Relaxed point defects in Cu2HgSiSeS3 (Cm)

Each is one defect in a periodic cell, named by the atoms that it adds and removes. Nearby atoms may have rearranged, and its site needn't be the most stable one. Unless it was free, the lattice is the bulk crystal's, which may come from another functional.

One interstitial Hg atom (Cu12Hg7S18Se6Si6, charge +1, atomic moments summing to 0.7 μB), loosely relaxed in r2SCAN:
49
Lattice="3.851 -7.823 -5.2205 3.9926 -7.823 5.2045 -7.8436 -7.823 0.016" pbc="T T T"
S 1.829 -9.166 -4.311
S -2.061 -13.443 -4.015
Hg 1.11 -12.558 -2.953
Si 1.871 -7.618 -2.839
Hg -1.912 -15.715 -2.674
Si -2.19 -11.741 -2.705
Hg -1.957 -7.871 -2.633
Hg 2.836 -10.61 -2.475
S 0.279 -15.664 -1.405
Se 3.639 -15.683 -1.359
S -3.839 -11.718 -1.354
S 0.277 -7.772 -1.404
Se 3.652 -7.741 -1.374
Se -0.04 -19.534 -1.336
Se -4.212 -7.831 -1.31
Se -0.5 -11.707 -1.167
Se -0.296 -3.893 -1.233
S 4.552 -11.808 -1.113
Cu 0.087 -13.837 -0.056
Cu 3.939 -9.807 -0.08
Cu 0.096 -9.629 -0.07
Cu 0.038 -21.587 -0.047
Cu 3.89 -17.75 -0.028
Cu 0.047 -17.492 -0.029
Cu 3.872 -13.688 -0.036
Cu -3.916 -13.547 0.012
Cu -3.874 -9.888 -0.009
Cu 0.153 -5.959 -0.034
Cu -3.991 -5.777 -0.016
Cu 0.062 -1.845 0.041
S -1.904 -6.519 0.853
S -1.941 -17.311 1.099
S -1.945 -14.013 1.066
S 5.886 -13.75 1.096
S 1.989 -10.064 1.129
S -1.902 -9.705 1.121
S 1.945 -17.874 1.173
S 1.965 -13.458 1.166
S -5.843 -10.089 1.185
S 2.013 -5.654 1.216
Si -1.972 -15.658 2.445
Si -1.945 -8.013 2.396
Hg -1.735 -11.913 2.466
Si -5.703 -11.787 2.532
Si 1.978 -11.759 2.47
Hg 5.841 -11.611 2.51
Hg 2.074 -7.913 2.579
S -3.584 -15.631 3.873
S 0.347 -11.745 3.879

One interstitial Si atom (Cu12Hg6S18Se6Si7, charge +4), loosely relaxed in r2SCAN:
49
Lattice="3.851 -7.823 -5.2205 3.9926 -7.823 5.2045 -7.8436 -7.823 0.016" pbc="T T T"
S 1.954 -9.306 -4.193
S -2.067 -13.461 -3.98
Si -2.127 -11.749 -2.71
Hg 1.38 -11.052 -2.659
Hg -1.969 -7.93 -2.656
Si 1.86 -7.696 -2.737
Hg -1.961 -15.672 -2.628
S 3.978 -11.882 -1.649
Se 3.777 -15.563 -1.497
Se -0.312 -19.509 -1.259
S 0.214 -15.694 -1.311
S -3.757 -11.713 -1.306
Se 3.633 -7.865 -1.311
S 0.222 -7.848 -1.342
Se -0.315 -3.897 -1.27
Se -0.408 -11.876 -1.174
Se -4.133 -7.786 -1.22
Cu -3.626 -13.674 -0.248
Cu -4.212 -5.655 -0.176
Cu -0.1 -9.73 -0.073
Cu 0.011 -5.979 -0.097
Cu 0.059 -1.826 -0.082
Cu 0.023 -21.532 0.047
Cu -0.019 -17.505 0.038
Cu -3.921 -9.885 0.003
Cu 0.047 -13.927 0.065
Cu 3.927 -13.542 0.102
Cu 3.994 -17.875 0.175
Cu 3.856 -9.58 0.341
S 1.836 -10.218 1.035
S 1.946 -17.89 1.141
S 5.884 -13.841 1.141
S -5.889 -9.99 1.127
S -1.949 -17.331 1.236
S -1.941 -13.946 1.185
S 1.962 -13.538 1.176
S -2.007 -9.586 1.16
S -1.886 -6.084 1.341
S 1.906 -5.69 1.305
Si 0.015 -5.862 2.403
Si -1.894 -15.622 2.529
Si 1.918 -11.856 2.475
Si -5.816 -11.621 2.453
Si -2.076 -7.969 2.486
Hg -1.928 -19.544 2.6
Hg -1.939 -11.809 2.568
Hg 2.526 -8.47 2.579
S 0.272 -11.664 3.85
S -3.511 -15.519 3.984

One interstitial Si atom (Cu12Hg6S18Se6Si7, charge +3, atomic moments summing to 0.7 μB), relaxed in r2SCAN:
49
Lattice="3.851 -7.823 -5.2205 3.9926 -7.823 5.2045 -7.8436 -7.823 0.016" pbc="T T T"
S 1.92 -9.355 -4.159
S -2.061 -13.445 -4.015
Si -2.119 -11.749 -2.722
Si 1.847 -7.721 -2.735
Hg -1.983 -15.65 -2.637
Hg 1.539 -11.187 -2.605
Hg -1.964 -7.932 -2.649
S 4.073 -11.753 -1.563
Se 3.709 -15.708 -1.433
Se -0.266 -19.496 -1.262
S 0.182 -15.673 -1.305
S -3.747 -11.724 -1.311
S 0.218 -7.808 -1.315
Se 3.624 -7.814 -1.302
Se -0.298 -3.89 -1.267
Se -0.405 -11.826 -1.191
Se -4.15 -7.784 -1.244
Cu 3.905 -13.61 -0.077
Cu -0.119 -9.689 -0.056
Cu 0.035 -1.803 -0.069
Cu 0.01 -21.541 0.031
Cu -0.027 -17.49 0.044
Cu -3.838 -13.613 -0.044
Cu -3.91 -9.875 -0.025
Cu 0.011 -5.953 0.005
Cu -3.989 -5.72 0.01
Cu 3.965 -17.806 0.06
Cu 0.055 -13.878 0.051
Cu 3.856 -9.67 0.221
S 1.831 -10.227 1.034
S 1.951 -17.883 1.137
S 5.844 -13.883 1.111
S -5.881 -9.959 1.114
S -1.976 -17.351 1.227
S -1.948 -13.966 1.159
S 1.987 -13.538 1.167
S -2.02 -9.599 1.181
S -2.04 -6.11 1.288
S 2.056 -5.615 1.255
Si -5.768 -11.599 2.437
Si 0.028 -5.852 2.443
Si -1.916 -15.633 2.511
Si 1.935 -11.859 2.477
Hg 2.436 -8.381 2.53
Si -2.109 -7.95 2.481
Hg -1.887 -11.841 2.576
Hg 5.929 -11.764 2.564
S -3.542 -15.528 3.95
S 0.298 -11.735 3.872

S in place of one Si atom (Cu12Hg6S19Se6Si5, charge +2), loosely relaxed in r2SCAN:
48
Lattice="3.851 -7.823 -5.2205 3.9926 -7.823 5.2045 -7.8436 -7.823 0.016" pbc="T T T"
S -2.035 -13.464 -4
S 1.887 -9.554 -4.044
Hg 1.966 -11.899 -2.754
Si 1.869 -7.852 -2.752
Si -2.052 -11.751 -2.724
Hg 1.968 -4.031 -2.652
Hg -1.923 -15.738 -2.573
Hg -1.976 -7.924 -2.613
S 4.114 -11.69 -1.371
S 0.229 -7.782 -1.351
Se -0.294 -19.533 -1.273
S -3.694 -11.712 -1.312
Se -0.251 -11.711 -1.306
Se -4.221 -7.785 -1.282
Se 3.634 -7.802 -1.312
Se -0.267 -3.835 -1.278
Se 3.643 -15.591 -1.217
S 0.141 -15.615 -1.124
Cu 0.033 -9.675 -0.065
Cu 0.035 -21.588 0.005
Cu 3.948 -17.616 -0.008
Cu -0.063 -17.474 0.037
Cu -3.965 -13.585 -0.003
Cu 3.928 -13.535 0.012
Cu -3.849 -9.87 0.008
Cu 3.913 -9.862 -0.018
Cu 0.003 -5.888 -0.016
Cu -3.935 -5.641 -0.02
Cu 0.012 -1.781 0.02
Cu -0.004 -13.757 0.051
S -1.989 -6.082 0.903
S 1.928 -17.884 1.145
S -2.009 -13.993 1.111
S 5.865 -13.984 1.097
S -1.898 -9.578 1.12
S -2.017 -17.406 1.197
S 1.959 -13.451 1.225
S -5.878 -10.034 1.163
S 1.946 -10.034 1.161
S 1.942 -5.624 1.185
S -1.965 -7.974 2.415
Si -1.995 -15.691 2.479
Si 1.946 -11.735 2.487
Si 1.926 -3.91 2.471
Hg 2.026 -7.873 2.565
Hg -1.928 -11.968 2.656
S -3.634 -15.607 3.88
S 0.264 -11.632 3.866

S in place of one Si atom (Cu12Hg6S19Se6Si5, charge +1, atomic moments summing to 0.8 μB), loosely relaxed in r2SCAN:
48
Lattice="3.851 -7.823 -5.2205 3.9926 -7.823 5.2045 -7.8436 -7.823 0.016" pbc="T T T"
S -2.034 -13.481 -3.999
S 1.889 -9.566 -4.033
Hg 1.975 -11.951 -2.782
Si 1.872 -7.858 -2.76
Si -2.035 -11.772 -2.72
Hg -1.977 -7.922 -2.619
Hg 1.977 -4.036 -2.648
Hg -1.866 -15.735 -2.514
S 4.107 -11.694 -1.365
S 0.234 -7.777 -1.362
Se -0.316 -19.523 -1.261
S -3.684 -11.723 -1.316
Se -0.232 -11.727 -1.315
Se -4.226 -7.786 -1.285
Se 3.633 -7.794 -1.324
Se -0.266 -3.802 -1.305
Se 3.628 -15.61 -1.23
S 0.116 -15.632 -1.024
Cu 0.05 -9.677 -0.088
Cu 0.066 -5.87 -0.079
Cu 0.032 -21.59 0.015
Cu 3.946 -17.624 -0.002
Cu -3.962 -13.585 0.004
Cu 3.909 -13.553 0.003
Cu -3.866 -9.874 0
Cu 3.921 -9.854 -0.028
Cu -3.951 -5.65 -0.036
Cu 0.014 -1.782 0.033
Cu -0.066 -17.503 0.098
Cu -0.012 -13.738 0.085
S -1.951 -6.033 0.818
S -2.024 -13.978 1.15
S 5.856 -13.984 1.098
S 1.946 -10.019 1.141
S -1.886 -9.608 1.073
S 1.939 -17.899 1.163
S -2.035 -17.406 1.228
S 1.955 -13.437 1.228
S -5.876 -10.023 1.176
S 1.949 -5.62 1.19
S -1.994 -7.99 2.352
Si -2.013 -15.685 2.491
Si 1.945 -11.712 2.475
Si 1.917 -3.908 2.474
Hg 2 -7.873 2.593
Hg -1.944 -11.906 2.651
S -3.643 -15.602 3.893
S 0.266 -11.63 3.85

Se in place of one Cu atom (Cu11Hg6S18Se7Si6, charge +1), relaxed in r2SCAN:
48
Lattice="3.851 -7.823 -5.2205 3.9926 -7.823 5.2045 -7.8436 -7.823 0.016" pbc="T T T"
S 1.835 -9.56 -4.043
S -1.757 -13.481 -3.714
Hg 1.925 -11.814 -2.651
Si -2.015 -11.637 -2.675
Si 1.84 -7.903 -2.701
Hg -1.936 -15.973 -2.383
Se -0.358 -19.514 -1.373
S 4.131 -11.687 -1.393
S 0.174 -7.828 -1.355
S 0.271 -15.568 -1.281
Se 3.634 -15.618 -1.293
S -3.692 -11.666 -1.321
Se -4.257 -7.768 -1.317
Se -0.299 -3.975 -1.312
Se -0.264 -11.62 -1.231
Se 3.597 -7.782 -1.249
Cu 0.012 -17.513 -0.12
Cu 3.91 -17.697 -0.023
Cu 0.065 -13.704 -0.002
Cu -3.904 -13.521 -0.004
Cu 3.955 -13.534 -0.049
Cu 3.954 -9.879 -0.033
Cu -3.919 -9.808 -0.006
Cu -0.011 -6.019 -0.017
Cu -3.942 -5.74 -0.01
Cu -0.089 -1.956 -0.001
Cu -0.004 -9.599 0.071
Se 0.173 -22.181 0.416
S 1.923 -17.857 1.12
S -1.922 -17.317 1.075
S -1.957 -13.906 1.106
S -5.95 -9.993 1.092
S 1.972 -10.032 1.134
S -1.977 -6.127 1.136
S 1.938 -5.547 1.071
S 5.821 -13.953 1.215
S 1.993 -13.419 1.157
S -1.988 -9.506 1.193
Si -1.978 -15.625 2.376
Hg 1.855 -7.732 2.381
Si 1.914 -3.863 2.403
Hg 1.979 -15.668 2.516
Si 1.92 -11.719 2.455
Si -1.993 -7.809 2.481
Hg -1.951 -11.75 2.607
Hg -1.898 -19.327 2.664
S -3.724 -15.916 3.613
S 0.278 -11.705 3.859

Se in place of one Hg atom (Cu12Hg5S18Se7Si6, charge +1, atomic moments summing to 0.8 μB), loosely relaxed in r2SCAN:
48
Lattice="3.851 -7.823 -5.2205 3.9926 -7.823 5.2045 -7.8436 -7.823 0.016" pbc="T T T"
S -2.026 -13.309 -4.005
S 1.868 -9.56 -4.023
Se -2.506 -15.717 -3.151
Si 1.796 -7.835 -2.78
Hg 1.948 -11.857 -2.652
Si -2.037 -11.641 -2.672
S 0.204 -15.657 -1.366
Se 3.719 -7.828 -1.415
Se -0.252 -19.585 -1.256
Se 3.656 -15.627 -1.287
S -3.695 -11.67 -1.295
S 4.15 -11.745 -1.345
S 0.233 -7.8 -1.324
Se -0.29 -3.898 -1.281
Se -0.261 -11.678 -1.243
Se -4.224 -7.791 -1.23
Cu 0.053 -13.837 -0.089
Cu 3.952 -17.695 -0.031
Cu 0.038 -17.471 -0.023
Cu -3.875 -13.585 0.004
Cu 3.894 -13.59 0.001
Cu 3.981 -9.884 -0.014
Cu -0.005 -9.64 0.035
Cu 0.012 -5.962 0.005
Cu 0.043 -21.643 0.088
Cu -3.917 -9.846 0.079
Cu -3.943 -5.72 0.055
Cu -0.001 -1.831 0.054
S -1.938 -13.98 1.139
S 5.853 -13.941 1.145
S 1.976 -10.043 1.113
S -1.973 -6.16 1.149
S 1.984 -5.663 1.137
S 1.974 -17.805 1.167
S -1.936 -17.353 1.174
S 1.944 -13.427 1.167
S -5.896 -10.172 1.182
S -1.953 -9.533 1.214
Si -1.974 -15.66 2.487
Hg -1.896 -11.801 2.537
Si 1.937 -11.728 2.467
Si -2.009 -7.838 2.531
Si 1.971 -4.021 2.529
Hg -1.895 -19.561 2.586
Hg 1.978 -15.631 2.571
Hg 2.018 -7.897 2.575
S -3.631 -15.631 3.868
S 0.292 -11.712 3.863

Se in place of one Si atom (Cu12Hg6S18Se7Si5, charge +1, atomic moments summing to 0.8 μB), relaxed in r2SCAN:
48
Lattice="3.851 -7.823 -5.2205 3.9926 -7.823 5.2045 -7.8436 -7.823 0.016" pbc="T T T"
S -2.023 -13.494 -4.018
S 1.896 -9.554 -4.029
Hg 2.001 -11.896 -2.771
Si -2.044 -11.787 -2.733
Si 1.878 -7.85 -2.75
Hg -1.913 -15.733 -2.556
Hg -1.975 -7.914 -2.611
S -3.708 -11.761 -1.354
S 4.122 -11.691 -1.358
S 0.237 -7.79 -1.359
Se -0.296 -19.536 -1.257
Se -0.227 -11.768 -1.339
Se -4.226 -7.799 -1.287
Se 3.63 -7.803 -1.301
Se -0.28 -3.809 -1.291
Se 3.688 -15.587 -1.151
S 0.073 -15.625 -0.999
Cu -3.885 -9.91 -0.052
Cu 0.059 -9.717 -0.121
Cu 0.084 -5.885 -0.083
Cu -3.943 -5.682 -0.052
Cu 0.044 -21.605 0.007
Cu 3.95 -17.649 0.018
Cu -3.959 -13.589 0.012
Cu 3.933 -13.516 0.04
Cu 3.92 -9.864 -0.018
Cu 0.019 -1.786 0.034
Cu -0.066 -17.528 0.113
Cu -0.009 -13.724 0.123
S -1.94 -6.011 0.835
S -1.903 -9.703 0.942
S 5.884 -13.982 1.11
S 1.941 -10.024 1.145
S 1.938 -17.901 1.168
S -2.04 -17.389 1.23
S -2.03 -13.957 1.171
S 1.966 -13.431 1.236
S -5.867 -10.033 1.169
S 1.951 -5.618 1.2
Si -2.014 -15.665 2.493
Hg -1.951 -11.767 2.546
Hg 5.933 -11.84 2.537
Si 1.926 -11.71 2.49
Se -2.054 -7.907 2.462
Si 1.936 -3.906 2.487
Hg 2.013 -7.875 2.567
S -3.644 -15.614 3.893
S 0.248 -11.642 3.853

Cu in place of one S atom (Cu13Hg6S17Se6Si6, charge +1), loosely relaxed in r2SCAN:
48
Lattice="3.851 -7.823 -5.2205 3.9926 -7.823 5.2045 -7.8436 -7.823 0.016" pbc="T T T"
Cu -2.07 -13.381 -4.446
S 1.885 -9.535 -4.013
Hg -1.959 -15.395 -2.856
Si -2.062 -11.797 -2.774
Si 1.863 -7.839 -2.717
Hg 1.949 -11.756 -2.564
Hg -5.857 -11.736 -2.579
Hg -1.985 -7.829 -2.589
S 0.181 -15.625 -1.363
S -3.674 -11.721 -1.317
Se -0.311 -11.714 -1.284
S 4.156 -11.712 -1.293
S 0.228 -7.821 -1.304
Se 3.697 -7.807 -1.343
Se -0.272 -3.918 -1.267
Se -0.264 -19.532 -1.229
Se 3.619 -15.632 -1.247
Se -4.257 -7.845 -1.195
Cu -0.383 -21.719 -0.298
Cu -3.592 -5.822 -0.237
Cu 0.024 -17.434 0.027
Cu 0.004 -13.791 -0.028
Cu -3.953 -13.606 -0.029
Cu 3.872 -13.566 0.02
Cu 3.947 -9.823 -0.006
Cu -0.009 -9.664 0.037
Cu 0.053 -5.979 0.013
Cu 3.924 -17.673 0.054
Cu -3.905 -9.943 0.06
Cu 0.006 -1.93 0.081
S 1.942 -17.843 1.188
S -1.956 -17.34 1.198
S -1.994 -13.95 1.163
S 5.81 -13.93 1.201
S 1.917 -13.446 1.204
S -5.873 -10.052 1.218
S 1.957 -10.043 1.153
S -1.967 -9.537 1.204
S -1.917 -6.119 1.218
S 1.969 -5.624 1.201
Si -2.004 -15.641 2.483
Si 1.955 -11.736 2.491
Si -1.991 -7.843 2.515
Si 1.933 -3.922 2.508
Hg -1.892 -11.791 2.562
Hg 1.968 -7.857 2.566
S -3.632 -15.739 3.9
S 0.293 -11.672 3.91

Cu in place of one S atom (Cu13Hg6S17Se6Si6, charge -1), loosely relaxed in r2SCAN:
48
Lattice="3.851 -7.823 -5.2205 3.9926 -7.823 5.2045 -7.8436 -7.823 0.016" pbc="T T T"
Cu -2.421 -12.933 -4.633
S 1.891 -9.524 -3.989
Hg -1.685 -15.027 -3.509
Si -2.173 -11.578 -2.874
Si 1.953 -7.838 -2.663
Hg 1.901 -11.8 -2.573
Hg -5.798 -11.703 -2.557
Se 3.862 -7.807 -1.476
S 0.149 -15.611 -1.379
Se -4.146 -7.915 -1.386
Se 3.648 -15.624 -1.259
S 4.146 -11.754 -1.317
Se -0.377 -11.674 -1.346
S 0.313 -7.803 -1.253
Se -0.265 -3.927 -1.265
Se -0.23 -19.59 -1.164
S -3.672 -11.634 -1.242
Cu -0.484 -21.859 -0.356
Cu -0.06 -13.754 -0.075
Cu -3.928 -13.636 -0.096
Cu 3.921 -9.807 -0.097
Cu -3.891 -5.907 -0.068
Cu 0.003 -17.398 0.014
Cu 3.865 -13.58 0.039
Cu -0.04 -9.687 0.033
Cu 3.939 -17.684 0.062
Cu 0.056 -5.964 0.066
Cu 0.035 -1.934 0.149
Cu -3.909 -9.858 0.155
S -1.993 -17.364 1.13
S 1.948 -17.547 1.196
S -2.011 -13.953 1.168
S 5.793 -13.933 1.226
S 1.86 -13.337 1.152
S 1.946 -10.031 1.157
S -1.951 -6.155 1.183
S 2.02 -5.653 1.197
S -5.866 -10.073 1.311
S -1.954 -9.538 1.27
Si -1.956 -15.689 2.449
Hg 2.203 -15.448 2.539
Si 1.939 -11.7 2.524
Hg 1.981 -7.847 2.528
Si 1.955 -3.954 2.512
Hg -1.861 -11.819 2.598
Si -2.013 -7.822 2.565
S -3.615 -15.837 3.832
S 0.298 -11.73 3.986

Cu in place of one S atom (Cu13Hg6S17Se6Si6, charge -3), loosely relaxed in r2SCAN:
48
Lattice="3.851 -7.823 -5.2205 3.9926 -7.823 5.2045 -7.8436 -7.823 0.016" pbc="T T T"
S -1.925 -13.66 -3.971
S 1.944 -9.53 -3.946
Si -1.879 -11.96 -2.691
Hg 1.937 -11.888 -2.716
Si 1.736 -7.827 -2.647
Hg -5.751 -11.879 -2.516
Hg -1.734 -15.89 -2.4
S -0.047 -7.846 -1.552
S 4.154 -11.7 -1.384
Se -4.071 -7.848 -1.389
Se 3.723 -15.611 -1.329
S -3.539 -11.761 -1.285
Se 3.54 -7.762 -1.321
Se -0.22 -3.777 -1.266
Se -0.335 -19.456 -1.239
Cu 0.338 -15.378 -1.204
Se -0.177 -11.934 -1.13
Cu -1.008 -17.284 -0.372
Cu 0.143 -6.026 -0.216
Cu 3.918 -9.823 -0.093
Cu 0.018 -9.615 -0.103
Cu 4.11 -17.656 -0.021
Cu -3.906 -13.614 0.021
Cu 3.945 -13.565 -0.035
Cu -3.798 -9.832 -0.012
Cu -3.845 -5.82 -0.048
Cu 0.007 -1.773 0.089
Cu 0.055 -21.51 0.162
Cu -0.012 -13.649 0.555
S -5.838 -10.162 1.034
S -1.804 -6.084 0.971
Hg 0.855 -16.064 1.117
S 1.931 -9.987 1.113
S -1.881 -9.458 1.148
S 2.245 -18.204 1.191
S 5.855 -13.954 1.176
S 1.963 -5.675 1.171
S 2.121 -13.372 1.323
S -2.102 -13.864 1.407
S -2.256 -17.37 1.462
Si 1.943 -3.937 2.409
Si 2.025 -11.655 2.471
Si -2.002 -7.677 2.457
Hg 2.097 -7.89 2.617
Si -2.03 -15.606 2.678
Hg -1.872 -11.489 2.724
S 0.383 -11.7 3.888
S -3.642 -15.535 4.066

Cu in place of one S atom (Cu13Hg6S17Se6Si6, charge -2, atomic moments summing to 0.7 μB), loosely relaxed in r2SCAN:
48
Lattice="3.851 -7.823 -5.2205 3.9926 -7.823 5.2045 -7.8436 -7.823 0.016" pbc="T T T"
S -1.93 -13.653 -3.97
S 1.954 -9.529 -3.951
Si -1.891 -11.951 -2.679
Hg 1.949 -11.861 -2.72
Si 1.782 -7.826 -2.651
Hg -5.765 -11.865 -2.555
Hg -1.642 -15.816 -2.414
S 0.018 -7.851 -1.527
S 4.148 -11.715 -1.369
Se -4.116 -7.847 -1.371
Se 3.607 -15.615 -1.319
S -3.568 -11.776 -1.295
Se 3.623 -7.779 -1.341
Se -0.204 -3.774 -1.254
Se -0.308 -19.446 -1.243
Cu 0.462 -15.4 -1.153
Se -0.164 -11.96 -1.148
Cu -0.927 -17.299 -0.36
Cu 0.126 -5.996 -0.23
Cu 3.884 -9.847 -0.095
Cu 0.05 -9.677 -0.146
Cu -3.869 -5.805 -0.054
Cu 4.114 -17.641 -0.006
Cu -3.945 -13.624 0.027
Cu 3.936 -13.577 -0.023
Cu -3.83 -9.857 -0.029
Cu 0.026 -1.776 0.099
Cu 0.057 -21.514 0.161
Cu -0.016 -13.656 0.553
S -1.834 -6.091 0.967
S -5.833 -10.106 1.101
S 1.922 -9.965 1.15
S -1.881 -9.505 1.088
S 2.246 -18.193 1.207
Hg 0.841 -16.056 1.213
S 5.859 -13.958 1.168
S 1.939 -5.648 1.181
S 2.113 -13.363 1.335
S -2.265 -17.347 1.416
S -2.118 -13.869 1.385
Si -2.016 -7.746 2.348
Si 1.942 -3.921 2.438
Si 2.027 -11.648 2.488
Hg 2.03 -7.852 2.61
Si -2.071 -15.602 2.671
Hg -1.847 -11.534 2.702
S 0.386 -11.681 3.901
S -3.689 -15.54 4.055

Cu in place of one Se atom (Cu13Hg6S18Se5Si6, charge +1), relaxed in r2SCAN:
48
Lattice="3.851 -7.823 -5.2205 3.9926 -7.823 5.2045 -7.8436 -7.823 0.016" pbc="T T T"
S -2.053 -13.467 -3.999
S 1.897 -9.522 -4.022
Hg 1.889 -11.787 -2.751
Si -2.055 -11.746 -2.719
Si 1.973 -7.83 -2.69
Hg -2.172 -15.667 -2.52
S -3.74 -11.694 -1.353
S 4.109 -11.736 -1.414
Se -0.282 -19.546 -1.297
S 0.207 -15.634 -1.349
Se 3.646 -15.621 -1.315
Se -0.292 -11.728 -1.277
Se -4.211 -7.807 -1.303
S 0.278 -7.8 -1.328
Se -0.28 -3.872 -1.3
Cu 3.573 -7.771 -1.034
Cu 0.037 -21.608 -0.012
Cu 3.955 -17.683 -0.025
Cu 0.036 -17.489 -0.016
Cu 0.058 -13.797 -0.022
Cu 3.909 -13.563 -0.028
Cu -3.968 -9.875 0.023
Cu -0.047 -9.652 -0.046
Cu 0.015 -5.958 -0.048
Cu -3.964 -5.753 0.022
Cu -0.02 -1.831 0.002
Cu 3.983 -10.077 0.129
Cu -3.849 -13.351 0.175
S 1.963 -17.888 1.139
S -1.95 -17.354 1.137
S -1.952 -13.996 1.113
S 5.888 -13.995 1.109
S 1.929 -10.036 1.095
S -1.975 -6.148 1.12
S 1.959 -5.604 1.129
S 1.962 -13.443 1.174
S -5.932 -10.002 1.195
S -1.991 -9.521 1.157
Si -1.998 -15.669 2.478
Hg 2.051 -15.703 2.543
Hg 5.91 -11.852 2.497
Hg -1.901 -11.74 2.546
Si 1.941 -11.739 2.467
Hg 2.024 -7.863 2.542
Si -2 -7.828 2.477
Si 1.943 -3.903 2.464
S -3.636 -15.629 3.872
S 0.291 -11.717 3.867

Cu in place of one Se atom (Cu13Hg6S18Se5Si6, charge -1), loosely relaxed in r2SCAN:
48
Lattice="3.851 -7.823 -5.2205 3.9926 -7.823 5.2045 -7.8436 -7.823 0.016" pbc="T T T"
S 1.822 -9.433 -4.001
S -2.073 -13.578 -3.876
Si -2.062 -11.805 -2.753
Hg 1.901 -11.674 -2.743
Si 1.806 -7.727 -2.601
Hg 1.959 -4.144 -2.595
Hg -2.307 -16.171 -1.744
Se 3.707 -15.616 -1.364
S 4.12 -11.731 -1.422
S -0.024 -7.769 -1.421
Se -0.338 -19.584 -1.307
S 0.293 -15.619 -1.323
S -3.698 -11.669 -1.312
Se -0.302 -11.7 -1.293
Se -0.313 -3.816 -1.285
Se -4.244 -7.753 -1.21
Cu 3.329 -7.665 -1.009
Cu 3.861 -13.573 -0.087
Cu -0.027 -9.599 -0.062
Cu -0.057 -5.948 -0.083
Cu 3.937 -17.657 -0.038
Cu -0.063 -17.491 -0.026
Cu 0.024 -13.771 -0.043
Cu 4.079 -9.88 -0.02
Cu 0.018 -21.61 0.091
Cu -3.924 -9.836 0.051
Cu -4.018 -5.686 0.095
Cu -0.049 -1.772 0.083
Cu -3.816 -13.327 0.202
S 1.985 -10.034 1.012
S 1.923 -17.956 1.081
S 5.777 -13.953 1.084
S 1.939 -5.654 1.063
S -1.931 -14.004 1.185
S 1.944 -13.422 1.151
S -5.911 -10.036 1.167
S -1.954 -9.518 1.196
S -2.003 -6.103 1.164
S -1.914 -17.44 1.353
Si 1.951 -11.722 2.428
Si 1.91 -3.929 2.388
Hg 1.845 -15.786 2.455
Hg 2.069 -7.899 2.45
Si -1.98 -7.807 2.489
Si -2.002 -15.68 2.556
Hg -1.928 -11.754 2.605
S 0.299 -11.692 3.841
S -3.671 -15.596 3.906

Cu in place of one Se atom (Cu13Hg6S18Se5Si6, charge -3), loosely relaxed in r2SCAN:
48
Lattice="3.851 -7.823 -5.2205 3.9926 -7.823 5.2045 -7.8436 -7.823 0.016" pbc="T T T"
S 1.783 -9.436 -4.054
S -2.162 -13.547 -3.985
Si -2.109 -11.85 -2.742
Si 1.854 -7.711 -2.678
Hg 1.925 -11.595 -2.645
Hg 1.87 -4.147 -2.566
Hg -2.173 -15.775 -2.088
Se 3.966 -15.633 -1.591
S 0.065 -7.784 -1.359
Se -0.364 -19.52 -1.32
S 0.385 -15.627 -1.279
S -3.735 -11.826 -1.273
Se -0.358 -11.757 -1.292
S 4.116 -11.523 -1.302
Se -0.391 -3.86 -1.281
Cu 3.426 -7.668 -1.183
Se -4.166 -7.803 -1.141
Cu 4.694 -9.592 -0.297
Cu 3.834 -13.617 -0.233
Cu 3.914 -17.578 -0.146
Cu -0.09 -21.632 -0.034
Cu 0.046 -17.499 -0.026
Cu 0.045 -13.794 0.011
Cu -3.943 -9.949 0.009
Cu -0.19 -9.607 -0.022
Cu -0.065 -5.956 -0.008
Cu -0.09 -1.766 0.019
Cu -3.99 -5.798 0.193
Cu -3.926 -13.456 0.357
S 5.714 -13.914 1.029
S 1.969 -17.973 1.128
S 1.622 -10.354 1.109
S -5.942 -9.956 1.105
S 1.983 -13.594 1.192
S -2.055 -9.498 1.236
Hg 3.064 -8.117 1.222
S -1.872 -13.936 1.283
S -1.999 -6.073 1.266
S 1.791 -5.518 1.257
S -1.706 -17.401 1.444
Si 1.834 -3.786 2.409
Hg 1.946 -15.821 2.519
Si 1.811 -11.876 2.476
Si -1.935 -15.633 2.638
Si -1.856 -7.797 2.574
Hg -1.912 -11.674 2.667
S -3.706 -15.626 3.818
S 0.247 -11.818 3.984

Cu in place of one Se atom (Cu13Hg6S18Se5Si6, charge -2, atomic moments summing to 0.7 μB), loosely relaxed in r2SCAN:
48
Lattice="3.851 -7.823 -5.2205 3.9926 -7.823 5.2045 -7.8436 -7.823 0.016" pbc="T T T"
S 1.791 -9.468 -4.105
S -2.164 -13.558 -3.944
Si 1.871 -7.747 -2.778
Si -2.108 -11.828 -2.724
Hg 1.911 -11.614 -2.675
Hg 1.91 -4.182 -2.558
Hg -2.308 -15.738 -2.066
Se 3.897 -15.619 -1.575
S 0.142 -7.794 -1.368
Se -0.346 -19.521 -1.319
S 0.286 -15.629 -1.316
Se -0.345 -11.745 -1.288
S 4.112 -11.54 -1.335
Se -0.367 -3.869 -1.297
S -3.73 -11.813 -1.245
Se -4.131 -7.806 -1.137
Cu 3.267 -7.747 -1.084
Cu 3.902 -17.589 -0.165
Cu 3.837 -13.597 -0.239
Cu 4.628 -9.649 -0.217
Cu -0.064 -21.616 -0.043
Cu 0.041 -17.497 -0.026
Cu 0.05 -13.801 -0.003
Cu -3.994 -9.94 0.045
Cu -0.185 -9.625 -0.041
Cu -0.073 -5.97 -0.03
Cu -0.065 -1.802 -0.008
Cu -4.012 -5.784 0.192
Cu -3.888 -13.521 0.332
S 5.733 -13.918 1.001
S 1.973 -17.96 1.139
S 1.67 -10.297 1.098
S 1.985 -13.561 1.176
S -5.962 -9.903 1.187
S -2.059 -9.488 1.212
S -2.001 -6.073 1.24
S 1.819 -5.499 1.194
S -1.848 -13.934 1.295
S -1.698 -17.408 1.447
Hg 3.099 -8.095 1.374
Si 1.86 -3.799 2.418
Hg 1.982 -15.782 2.512
Si 1.834 -11.847 2.467
Si -1.883 -15.632 2.64
Hg -1.895 -11.638 2.646
Si -1.91 -7.793 2.562
S -3.657 -15.626 3.839
S 0.26 -11.812 3.967
